Relaxed structures: P-6m2 GaSe(0001) on Pa-3 MgSe2(100)

10 cells of GaSe(0001) on 3 of MgSe2(100), with [10-10] along [010]; the film is strained by +2.8% and −1.1% in the plane and −0.5% along its normal. The learned potential PET-MAD placed the film on the substrate, for up to three pairs of terminations. DFT then relaxed up to 6 Å on each side of the interface, with the rest of the substrate held and the rest of the film rigid, and the same atoms of each slab alone.

The interface (80 Ga, 36 Mg and 152 Se atoms), relaxed in r2SCAN+rVV10:
268
Lattice="6.4411 0 0 0 19.3233 0 0 0 64" pbc="T T F"
Se 5.731 0.814 7.284
Se 3.928 4.031 7.28
Se 5.731 7.255 7.284
Se 3.928 10.472 7.28
Se 5.731 13.696 7.284
Se 3.928 16.913 7.28
Mg 3.337 0.027 8.21
Mg 6.322 3.251 8.211
Mg 3.337 6.468 8.21
Mg 6.322 9.692 8.211
Mg 3.337 12.909 8.21
Mg 6.322 16.133 8.211
Se 2.534 2.607 8.601
Se 0.686 5.831 8.604
Se 2.534 9.049 8.601
Se 0.686 12.272 8.604
Se 2.534 15.489 8.601
Se 0.686 18.713 8.604
Se 5.732 2.509 10.635
Se 3.929 5.727 10.636
Se 5.732 8.95 10.635
Se 3.929 12.168 10.636
Se 5.732 15.391 10.635
Se 3.929 18.609 10.636
Mg 3.185 3.2 11.227
Mg 0.034 6.424 11.23
Mg 3.185 9.642 11.227
Mg 0.034 12.865 11.23
Mg 3.185 16.083 11.227
Mg 0.034 19.306 11.23
Se 2.534 0.686 11.955
Se 0.686 3.907 11.955
Se 2.534 7.127 11.955
Se 0.686 10.348 11.955
Se 2.534 13.568 11.955
Se 0.686 16.789 11.955
Se 5.755 0.686 13.803
Se 3.907 3.907 13.803
Se 5.755 7.127 13.803
Se 3.907 10.348 13.803
Se 5.755 13.568 13.803
Se 3.907 16.789 13.803
Mg 3.22 0 14.49
Mg 0 3.22 14.49
Mg 3.22 6.441 14.49
Mg 0 9.662 14.49
Mg 3.22 12.882 14.49
Mg 0 16.103 14.49
Se 2.534 2.534 15.176
Se 0.686 5.755 15.176
Se 2.534 8.976 15.176
Se 0.686 12.196 15.176
Se 2.534 15.417 15.176
Se 0.686 18.637 15.176
Se 5.755 2.534 17.024
Se 3.907 5.755 17.024
Se 5.755 8.976 17.024
Se 3.907 12.196 17.024
Se 5.755 15.417 17.024
Se 3.907 18.637 17.024
Mg 0 0 17.71
Mg 3.22 3.22 17.71
Mg 0 6.441 17.71
Mg 3.22 9.662 17.71
Mg 0 12.882 17.71
Mg 3.22 16.103 17.71
Se 2.534 0.686 18.396
Se 0.686 3.907 18.396
Se 2.534 7.127 18.396
Se 0.686 10.348 18.396
Se 2.534 13.568 18.396
Se 0.686 16.789 18.396
Se 5.751 0.694 20.212
Se 3.911 3.925 20.203
Se 5.759 7.151 20.222
Se 3.908 10.365 20.245
Se 3.913 16.791 20.235
Se 5.754 13.576 20.251
Mg 6.407 3.217 20.935
Mg 3.256 6.443 20.944
Mg 6.412 9.661 20.976
Mg 3.253 12.874 20.989
Mg 6.409 16.091 20.979
Mg 3.258 19.313 20.954
Se 2.516 2.533 21.527
Se 0.71 5.756 21.548
Se 0.705 18.633 21.544
Se 2.519 8.976 21.584
Se 0.702 12.196 21.601
Se 2.521 15.412 21.58
Se 5.731 2.612 23.509
Se 3.937 5.823 23.519
Se 5.755 9.04 23.592
Se 3.907 12.274 23.639
Se 5.762 15.508 23.626
Se 3.922 18.725 23.564
Mg 3.094 3.298 23.943
Mg 0.124 0.084 23.962
Mg 0.142 6.482 23.991
Mg 3.099 9.682 24.044
Mg 3.105 16.164 24.018
Mg 0.127 12.922 24.06
Se 2.539 0.866 24.845
Se 0.662 4.01 24.868
Se 2.578 7.185 24.933
Se 0.708 16.983 24.899
Se 0.682 10.439 24.969
Se 2.534 13.715 24.971
Se 4.888 1.802 28.04
Se 4.883 5.67 28.037
Se 4.865 9.533 28.037
Se 4.902 13.394 28.04
Se 4.861 17.256 28.042
Se 1.69 3.739 28.113
Se 1.628 7.62 28.103
Se 1.667 11.47 28.082
Se 1.657 15.321 28.079
Se 1.634 19.174 28.098
Ga 0.6 1.8 29.215
Ga 3.863 3.736 29.216
Ga 0.595 5.669 29.216
Ga 3.83 7.602 29.192
Ga 0.586 9.554 29.212
Ga 3.845 11.469 29.198
Ga 0.611 13.396 29.217
Ga 3.835 15.32 29.197
Ga 0.585 17.244 29.212
Ga 3.829 19.192 29.193
Ga 0.608 1.804 31.645
Ga 3.842 3.735 31.646
Ga 0.607 5.668 31.645
Ga 3.832 7.599 31.633
Ga 0.603 9.537 31.642
Ga 3.835 11.466 31.637
Ga 0.61 13.396 31.645
Ga 3.834 15.327 31.636
Ga 0.604 17.256 31.642
Ga 3.832 19.195 31.633
Se 4.88 1.803 32.781
Se 1.659 3.735 32.781
Se 4.88 5.668 32.781
Se 1.659 7.6 32.781
Se 4.88 9.532 32.781
Se 1.659 11.465 32.781
Se 4.88 13.397 32.781
Se 1.659 15.329 32.781
Se 4.88 17.262 32.781
Se 1.659 19.194 32.781
Se 0.598 1.804 36.038
Se 3.819 3.737 36.038
Se 0.598 5.669 36.038
Se 3.819 7.601 36.038
Se 0.598 9.534 36.038
Se 3.819 11.466 36.038
Se 0.598 13.398 36.038
Se 3.819 15.331 36.038
Se 0.598 17.263 36.038
Se 3.819 19.195 36.038
Ga 2.768 1.805 37.179
Ga 5.988 3.737 37.179
Ga 2.768 5.669 37.179
Ga 5.988 7.602 37.179
Ga 2.768 9.534 37.179
Ga 5.988 11.466 37.179
Ga 2.768 13.399 37.179
Ga 5.988 15.331 37.179
Ga 2.768 17.263 37.179
Ga 5.988 19.196 37.179
Ga 2.771 1.801 39.611
Ga 5.991 3.733 39.611
Ga 2.771 5.666 39.611
Ga 5.991 7.598 39.611
Ga 2.771 9.53 39.611
Ga 5.991 11.463 39.611
Ga 2.771 13.395 39.611
Ga 5.991 15.327 39.611
Ga 2.771 17.26 39.611
Ga 5.991 19.192 39.611
Se 0.602 1.801 40.755
Se 3.822 3.734 40.755
Se 0.602 5.666 40.755
Se 3.822 7.598 40.755
Se 0.602 9.531 40.755
Se 3.822 11.463 40.755
Se 0.602 13.395 40.755
Se 3.822 15.328 40.755
Se 0.602 17.26 40.755
Se 3.822 19.192 40.755
Se 4.875 1.804 44.011
Se 1.654 3.736 44.011
Se 4.875 5.669 44.011
Se 1.654 7.601 44.011
Se 4.875 9.533 44.011
Se 1.654 11.466 44.011
Se 4.875 13.398 44.011
Se 1.654 15.33 44.011
Se 4.875 17.263 44.011
Se 1.654 19.195 44.011
Ga 0.604 1.805 45.153
Ga 3.825 3.737 45.153
Ga 0.604 5.669 45.153
Ga 3.825 7.601 45.153
Ga 0.604 9.534 45.153
Ga 3.825 11.466 45.153
Ga 0.604 13.399 45.153
Ga 3.825 15.331 45.153
Ga 0.604 17.263 45.153
Ga 3.825 19.195 45.153
Ga 0.609 1.803 47.586
Ga 3.829 3.735 47.586
Ga 0.609 5.667 47.586
Ga 3.829 7.599 47.586
Ga 0.609 9.532 47.586
Ga 3.829 11.464 47.586
Ga 0.609 13.396 47.586
Ga 3.829 15.329 47.586
Ga 0.609 17.261 47.586
Ga 3.829 19.194 47.586
Se 4.88 1.803 48.731
Se 1.659 3.735 48.731
Se 4.88 5.668 48.731
Se 1.659 7.6 48.731
Se 4.88 9.532 48.731
Se 1.659 11.465 48.731
Se 4.88 13.397 48.731
Se 1.659 15.329 48.731
Se 4.88 17.262 48.731
Se 1.659 19.194 48.731
Se 0.598 1.804 51.988
Se 3.819 3.737 51.988
Se 0.598 5.669 51.988
Se 3.819 7.601 51.988
Se 0.598 9.534 51.988
Se 3.819 11.466 51.988
Se 0.598 13.398 51.988
Se 3.819 15.331 51.988
Se 0.598 17.263 51.988
Se 3.819 19.195 51.988
Ga 2.771 1.804 53.132
Ga 5.991 3.737 53.132
Ga 2.771 5.669 53.132
Ga 5.991 7.601 53.132
Ga 2.771 9.534 53.132
Ga 5.991 11.466 53.132
Ga 2.771 13.398 53.132
Ga 5.991 15.331 53.132
Ga 2.771 17.263 53.132
Ga 5.991 19.195 53.132
Ga 2.77 1.8 55.574
Ga 5.99 3.732 55.574
Ga 2.77 5.665 55.574
Ga 5.99 7.597 55.574
Ga 2.77 9.529 55.574
Ga 5.99 11.462 55.574
Ga 2.77 13.394 55.574
Ga 5.99 15.326 55.574
Ga 2.77 17.259 55.574
Ga 5.99 19.191 55.574
Se 0.601 1.801 56.721
Se 3.821 3.733 56.721
Se 0.601 5.665 56.721
Se 3.821 7.598 56.721
Se 0.601 9.53 56.721
Se 3.821 11.462 56.721
Se 0.601 13.395 56.721
Se 3.821 15.327 56.721
Se 0.601 17.259 56.721
Se 3.821 19.192 56.721

The strained slab of P-6m2 GaSe(0001) alone (80 Ga and 80 Se atoms), relaxed in r2SCAN+rVV10:
160
Lattice="6.4411 0 0 0 19.3233 0 0 0 43.2" pbc="T T F"
Se 4.883 1.8 7.264
Se 1.662 3.732 7.264
Se 4.883 5.664 7.264
Se 1.662 7.597 7.264
Se 4.883 9.529 7.264
Se 1.662 11.461 7.264
Se 4.883 13.394 7.264
Se 1.662 15.326 7.264
Se 4.883 17.258 7.264
Se 1.662 19.191 7.264
Ga 0.611 1.799 8.411
Ga 3.832 3.732 8.411
Ga 0.611 5.664 8.411
Ga 3.832 7.596 8.411
Ga 0.611 9.529 8.411
Ga 3.832 11.461 8.411
Ga 0.611 13.393 8.411
Ga 3.832 15.326 8.411
Ga 0.611 17.258 8.411
Ga 3.832 19.19 8.411
Ga 0.613 1.803 10.852
Ga 3.833 3.736 10.852
Ga 0.613 5.668 10.852
Ga 3.833 7.6 10.852
Ga 0.613 9.532 10.852
Ga 3.833 11.465 10.852
Ga 0.613 13.397 10.852
Ga 3.833 15.329 10.852
Ga 0.613 17.262 10.852
Ga 3.833 19.194 10.852
Se 4.882 1.804 11.997
Se 1.661 3.736 11.997
Se 4.882 5.668 11.997
Se 1.661 7.601 11.997
Se 4.882 9.533 11.997
Se 1.661 11.465 11.997
Se 4.882 13.398 11.997
Se 1.661 15.33 11.997
Se 4.882 17.262 11.997
Se 1.661 19.194 11.997
Se 0.601 1.805 15.254
Se 3.821 3.737 15.254
Se 0.601 5.67 15.254
Se 3.821 7.602 15.254
Se 0.601 9.534 15.254
Se 3.821 11.466 15.254
Se 0.601 13.399 15.254
Se 3.821 15.331 15.254
Se 0.601 17.264 15.254
Se 3.821 19.196 15.254
Ga 2.77 1.805 16.395
Ga 5.99 3.738 16.395
Ga 2.77 5.67 16.395
Ga 5.99 7.602 16.395
Ga 2.77 9.534 16.395
Ga 5.99 11.467 16.395
Ga 2.77 13.399 16.395
Ga 5.99 15.332 16.395
Ga 2.77 17.264 16.395
Ga 5.99 19.196 16.395
Ga 2.773 1.802 18.827
Ga 5.993 3.734 18.827
Ga 2.773 5.666 18.827
Ga 5.993 7.599 18.827
Ga 2.773 9.531 18.827
Ga 5.993 11.463 18.827
Ga 2.773 13.395 18.827
Ga 5.993 15.328 18.827
Ga 2.773 17.26 18.827
Ga 5.993 19.192 18.827
Se 0.604 1.802 19.971
Se 3.825 3.734 19.971
Se 0.604 5.667 19.971
Se 3.825 7.599 19.971
Se 0.604 9.531 19.971
Se 3.825 11.463 19.971
Se 0.604 13.396 19.971
Se 3.825 15.328 19.971
Se 0.604 17.261 19.971
Se 3.825 19.193 19.971
Se 4.877 1.805 23.227
Se 1.656 3.737 23.227
Se 4.877 5.669 23.227
Se 1.656 7.601 23.227
Se 4.877 9.534 23.227
Se 1.656 11.466 23.227
Se 4.877 13.399 23.227
Se 1.656 15.331 23.227
Se 4.877 17.263 23.227
Se 1.656 19.195 23.227
Ga 0.607 1.805 24.369
Ga 3.827 3.737 24.369
Ga 0.607 5.67 24.369
Ga 3.827 7.602 24.369
Ga 0.607 9.534 24.369
Ga 3.827 11.467 24.369
Ga 0.607 13.399 24.369
Ga 3.827 15.331 24.369
Ga 0.607 17.264 24.369
Ga 3.827 19.196 24.369
Ga 0.611 1.803 26.802
Ga 3.832 3.735 26.802
Ga 0.611 5.668 26.802
Ga 3.832 7.6 26.802
Ga 0.611 9.532 26.802
Ga 3.832 11.465 26.802
Ga 0.611 13.397 26.802
Ga 3.832 15.329 26.802
Ga 0.611 17.262 26.802
Ga 3.832 19.194 26.802
Se 4.882 1.804 27.947
Se 1.661 3.736 27.947
Se 4.882 5.668 27.947
Se 1.661 7.601 27.947
Se 4.882 9.533 27.947
Se 1.661 11.465 27.947
Se 4.882 13.398 27.947
Se 1.661 15.33 27.947
Se 4.882 17.262 27.947
Se 1.661 19.194 27.947
Se 0.601 1.805 31.204
Se 3.821 3.737 31.204
Se 0.601 5.67 31.204
Se 3.821 7.602 31.204
Se 0.601 9.534 31.204
Se 3.821 11.466 31.204
Se 0.601 13.399 31.204
Se 3.821 15.331 31.204
Se 0.601 17.264 31.204
Se 3.821 19.196 31.204
Ga 2.773 1.805 32.348
Ga 5.993 3.737 32.348
Ga 2.773 5.67 32.348
Ga 5.993 7.602 32.348
Ga 2.773 9.534 32.348
Ga 5.993 11.466 32.348
Ga 2.773 13.399 32.348
Ga 5.993 15.331 32.348
Ga 2.773 17.264 32.348
Ga 5.993 19.196 32.348
Ga 2.772 1.801 34.789
Ga 5.993 3.733 34.789
Ga 2.772 5.665 34.789
Ga 5.993 7.598 34.789
Ga 2.772 9.53 34.789
Ga 5.993 11.462 34.789
Ga 2.772 13.395 34.789
Ga 5.993 15.327 34.789
Ga 2.772 17.259 34.789
Ga 5.993 19.192 34.789
Se 0.603 1.801 35.936
Se 3.823 3.733 35.936
Se 0.603 5.666 35.936
Se 3.823 7.598 35.936
Se 0.603 9.53 35.936
Se 3.823 11.463 35.936
Se 0.603 13.395 35.936
Se 3.823 15.328 35.936
Se 0.603 17.26 35.936
Se 3.823 19.192 35.936

The strained slab of P-6m2 GaSe(0001) alone (80 Ga and 80 Se atoms), relaxed in r2SCAN+rVV10:
160
Lattice="6.4411 0 0 0 19.3233 0 0 0 43.2" pbc="T T F"
Se 1.644 1.155 7.264
Se 4.865 3.087 7.264
Se 1.644 5.02 7.264
Se 4.865 6.952 7.264
Se 1.644 8.884 7.264
Se 4.865 10.817 7.264
Se 1.644 12.749 7.264
Se 4.865 14.681 7.264
Se 1.644 16.614 7.264
Se 4.865 18.546 7.264
Ga 3.813 1.155 8.411
Ga 0.593 3.087 8.411
Ga 3.813 5.019 8.411
Ga 0.593 6.951 8.411
Ga 3.813 8.884 8.411
Ga 0.593 10.816 8.411
Ga 3.813 12.748 8.411
Ga 0.593 14.681 8.411
Ga 3.813 16.613 8.411
Ga 0.593 18.546 8.411
Ga 3.813 1.159 10.851
Ga 0.593 3.091 10.851
Ga 3.813 5.023 10.851
Ga 0.593 6.956 10.851
Ga 3.813 8.888 10.851
Ga 0.593 10.82 10.851
Ga 3.813 12.753 10.851
Ga 0.593 14.685 10.851
Ga 3.813 16.617 10.851
Ga 0.593 18.55 10.851
Se 1.642 1.159 11.996
Se 4.862 3.091 11.996
Se 1.642 5.024 11.996
Se 4.862 6.956 11.996
Se 1.642 8.888 11.996
Se 4.862 10.821 11.996
Se 1.642 12.753 11.996
Se 4.862 14.685 11.996
Se 1.642 16.618 11.996
Se 4.862 18.55 11.996
Se 5.915 1.162 15.252
Se 2.694 3.094 15.252
Se 5.915 5.026 15.252
Se 2.694 6.959 15.252
Se 5.915 8.891 15.252
Se 2.694 10.823 15.252
Se 5.915 12.756 15.252
Se 2.694 14.688 15.252
Se 5.915 16.62 15.252
Se 2.694 18.553 15.252
Ga 1.644 1.162 16.394
Ga 4.865 3.095 16.394
Ga 1.644 5.027 16.394
Ga 4.865 6.959 16.394
Ga 1.644 8.892 16.394
Ga 4.865 10.824 16.394
Ga 1.644 12.756 16.394
Ga 4.865 14.688 16.394
Ga 1.644 16.621 16.394
Ga 4.865 18.553 16.394
Ga 1.649 1.16 18.828
Ga 4.869 3.092 18.828
Ga 1.649 5.025 18.828
Ga 4.869 6.957 18.828
Ga 1.649 8.889 18.828
Ga 4.869 10.822 18.828
Ga 1.649 12.754 18.828
Ga 4.869 14.686 18.828
Ga 1.649 16.619 18.828
Ga 4.869 18.551 18.828
Se 5.92 1.161 19.972
Se 2.699 3.093 19.972
Se 5.92 5.025 19.972
Se 2.699 6.958 19.972
Se 5.92 8.89 19.972
Se 2.699 10.822 19.972
Se 5.92 12.755 19.972
Se 2.699 14.687 19.972
Se 5.92 16.619 19.972
Se 2.699 18.552 19.972
Se 1.638 1.162 23.229
Se 4.859 3.094 23.229
Se 1.638 5.027 23.229
Se 4.859 6.959 23.229
Se 1.638 8.891 23.229
Se 4.859 10.824 23.229
Se 1.638 12.756 23.229
Se 4.859 14.688 23.229
Se 1.638 16.621 23.229
Se 4.859 18.553 23.229
Ga 3.808 1.162 24.37
Ga 0.587 3.095 24.37
Ga 3.808 5.027 24.37
Ga 0.587 6.959 24.37
Ga 3.808 8.892 24.37
Ga 0.587 10.824 24.37
Ga 3.808 12.756 24.37
Ga 0.587 14.689 24.37
Ga 3.808 16.621 24.37
Ga 0.587 18.553 24.37
Ga 3.81 1.159 26.803
Ga 0.59 3.091 26.803
Ga 3.81 5.023 26.803
Ga 0.59 6.956 26.803
Ga 3.81 8.888 26.803
Ga 0.59 10.82 26.803
Ga 3.81 12.753 26.803
Ga 0.59 14.685 26.803
Ga 3.81 16.617 26.803
Ga 0.59 18.55 26.803
Se 1.642 1.159 27.946
Se 4.862 3.091 27.946
Se 1.642 5.024 27.946
Se 4.862 6.956 27.946
Se 1.642 8.888 27.946
Se 4.862 10.821 27.946
Se 1.642 12.753 27.946
Se 4.862 14.685 27.946
Se 1.642 16.618 27.946
Se 4.862 18.55 27.946
Se 5.915 1.162 31.202
Se 2.694 3.094 31.202
Se 5.915 5.026 31.202
Se 2.694 6.959 31.202
Se 5.915 8.891 31.202
Se 2.694 10.823 31.202
Se 5.915 12.756 31.202
Se 2.694 14.688 31.202
Se 5.915 16.62 31.202
Se 2.694 18.553 31.202
Ga 1.646 1.162 32.347
Ga 4.867 3.094 32.347
Ga 1.646 5.026 32.347
Ga 4.867 6.959 32.347
Ga 1.646 8.891 32.347
Ga 4.867 10.823 32.347
Ga 1.646 12.756 32.347
Ga 4.867 14.688 32.347
Ga 1.646 16.62 32.347
Ga 4.867 18.553 32.347
Ga 1.643 1.158 34.788
Ga 4.864 3.09 34.788
Ga 1.643 5.022 34.788
Ga 4.864 6.955 34.788
Ga 1.643 8.887 34.788
Ga 4.864 10.819 34.788
Ga 1.643 12.752 34.788
Ga 4.864 14.684 34.788
Ga 1.643 16.616 34.788
Ga 4.864 18.549 34.788
Se 5.915 1.158 35.936
Se 2.694 3.091 35.936
Se 5.915 5.023 35.936
Se 2.694 6.955 35.936
Se 5.915 8.887 35.936
Se 2.694 10.82 35.936
Se 5.915 12.752 35.936
Se 2.694 14.684 35.936
Se 5.915 16.617 35.936
Se 2.694 18.549 35.936
